Relaxed structures from a DFT study of NH adsorbed on Si-terminated C49-TiSi2(021) (axes a < c < b)

They can include metastable forms and reference structures, such as a clean host or a free molecule. Learned potentials proposed many of the starting structures, and made any amorphous part.

A slab (HNSi60Ti30), relaxed in rev-vdW-DF2 with the first 50 atoms held:
92
Lattice="11.7086 0 0 -1.6479 11.592 0 0 0 22.5" pbc="T T F"
Si 1.822 2.099 6
Si 10.859 4.418 6
Si 8.188 6.736 6
Si 5.517 9.055 6
Si 2.845 11.373 6
Si 8.806 2.053 6.371
Si 6.135 4.371 6.371
Si 3.464 6.689 6.371
Si 0.793 9.008 6.371
Si 9.83 11.326 6.371
Ti 7.108 0.096 7.026
Ti 4.437 2.414 7.026
Ti 1.766 4.732 7.026
Ti -0.906 7.051 7.026
Ti 8.132 9.369 7.026
Ti 11.299 2.226 7.299
Ti 8.627 4.544 7.299
Ti 5.956 6.863 7.299
Ti 3.285 9.181 7.299
Ti 0.614 11.499 7.299
Si 9.6 0.269 7.954
Si 6.929 2.587 7.954
Si 4.258 4.906 7.954
Si 1.586 7.224 7.954
Si -1.085 9.543 7.954
Si 4.876 0.222 8.325
Si 2.205 2.541 8.325
Si -0.466 4.859 8.325
Si 8.571 7.177 8.325
Si 5.9 9.496 8.325
Si 0.732 0.844 9.162
Si 9.77 3.162 9.162
Si 7.098 5.481 9.162
Si 4.427 7.799 9.162
Si 1.756 10.117 9.162
Si 7.717 0.797 9.533
Si 5.045 3.115 9.533
Si 2.374 5.434 9.533
Si -0.297 7.752 9.533
Si 8.74 10.07 9.533
Ti 3.347 1.158 10.188
Ti 0.676 3.477 10.188
Ti 9.713 5.795 10.188
Ti 7.042 8.114 10.188
Ti 4.371 10.432 10.188
Ti 10.209 0.97 10.46
Ti 7.538 3.289 10.46
Ti 4.866 5.607 10.46
Ti 2.195 7.926 10.46
Ti -0.476 10.244 10.46
Si 5.847 1.334 11.139
Si 3.176 3.659 11.134
Si 0.497 5.977 11.139
Si 9.538 8.293 11.14
Si 6.868 10.61 11.14
Si 1.153 1.328 11.524
Si 10.177 3.637 11.507
Si 7.514 5.949 11.51
Si 4.832 8.277 11.51
Si 2.168 10.587 11.507
Si 8.731 1.915 12.342
Si 6.048 4.248 12.324
Si 3.354 6.586 12.324
Si 0.667 8.914 12.342
Si 9.758 11.244 12.348
Si 7.578 8.731 12.741
Si 3.946 1.837 12.814
Si 1.263 4.165 12.813
Si 10.28 6.472 12.816
Si 4.96 11.088 12.816
Ti 11.25 2.215 13.341
Ti 8.587 4.479 13.33
Ti 5.887 6.783 13.314
Ti 3.225 9.132 13.33
Ti 0.61 11.449 13.341
Ti 6.489 2.033 13.624
Ti 3.806 4.385 13.611
Ti 1.1 6.711 13.624
Ti 10.038 9.051 13.666
Ti 7.548 11.212 13.666
Si 8.441 7.036 14.332
Si 5.778 9.347 14.332
Si 4.806 0.128 14.358
Si 2.163 2.494 14.375
Si -0.549 4.776 14.358
Si 6.236 4.451 14.639
Si 3.529 6.8 14.639
Si 0.044 0.051 14.743
Si 8.938 2.087 14.659
Si 0.808 9.143 14.659
N 8.966 10.331 15.029
H 8.69 10.013 15.961

A slab (HNSi60Ti30), relaxed in rev-vdW-DF2 with the first 50 atoms held:
92
Lattice="11.7086 0 0 -1.6479 11.592 0 0 0 22.5" pbc="T T F"
Si 1.822 2.099 6
Si 10.859 4.418 6
Si 8.188 6.736 6
Si 5.517 9.055 6
Si 2.845 11.373 6
Si 8.806 2.053 6.371
Si 6.135 4.371 6.371
Si 3.464 6.689 6.371
Si 0.793 9.008 6.371
Si 9.83 11.326 6.371
Ti 7.108 0.096 7.026
Ti 4.437 2.414 7.026
Ti 1.766 4.732 7.026
Ti -0.906 7.051 7.026
Ti 8.132 9.369 7.026
Ti 11.299 2.226 7.299
Ti 8.627 4.544 7.299
Ti 5.956 6.863 7.299
Ti 3.285 9.181 7.299
Ti 0.614 11.499 7.299
Si 9.6 0.269 7.954
Si 6.929 2.587 7.954
Si 4.258 4.906 7.954
Si 1.586 7.224 7.954
Si -1.085 9.543 7.954
Si 4.876 0.222 8.325
Si 2.205 2.541 8.325
Si -0.466 4.859 8.325
Si 8.571 7.177 8.325
Si 5.9 9.496 8.325
Si 0.732 0.844 9.162
Si 9.77 3.162 9.162
Si 7.098 5.481 9.162
Si 4.427 7.799 9.162
Si 1.756 10.117 9.162
Si 7.717 0.797 9.533
Si 5.045 3.115 9.533
Si 2.374 5.434 9.533
Si -0.297 7.752 9.533
Si 8.74 10.07 9.533
Ti 3.347 1.158 10.188
Ti 0.676 3.477 10.188
Ti 9.713 5.795 10.188
Ti 7.042 8.114 10.188
Ti 4.371 10.432 10.188
Ti 10.209 0.97 10.46
Ti 7.538 3.289 10.46
Ti 4.866 5.607 10.46
Ti 2.195 7.926 10.46
Ti -0.476 10.244 10.46
Si 5.84 1.343 11.13
Si 3.168 3.652 11.138
Si 0.499 5.969 11.138
Si 9.544 8.29 11.13
Si 6.877 10.622 11.141
Si 1.144 1.32 11.512
Si 10.183 3.636 11.512
Si 7.516 5.957 11.508
Si 4.806 8.236 11.487
Si 2.168 10.598 11.508
Si 8.725 1.937 12.346
Si 6.043 4.26 12.319
Si 3.354 6.563 12.331
Si 0.696 8.901 12.319
Si 9.727 11.23 12.346
Si 3.927 1.82 12.81
Si 1.249 4.137 12.823
Si 10.287 6.463 12.81
Si 7.63 8.768 12.758
Si 4.935 11.107 12.758
Ti 11.242 2.161 13.338
Ti 8.578 4.496 13.32
Ti 5.914 6.79 13.33
Ti 3.219 9.13 13.33
Ti 0.573 11.444 13.32
Ti 6.459 2.053 13.608
Ti 3.79 4.36 13.614
Ti 1.112 6.685 13.614
Ti 10.16 9.002 13.608
Ti 7.44 11.27 13.783
Si 5.695 9.261 14.301
Si 4.804 0.119 14.364
Si 2.131 2.433 14.37
Si -0.562 4.77 14.37
Si 8.479 7.091 14.365
Si 6.222 4.46 14.636
Si 3.538 6.775 14.648
Si 0.868 9.107 14.636
Si 8.887 2.174 14.661
Si 9.939 11.423 14.661
N 6.622 10.327 15.289
H 6.657 10.361 16.307
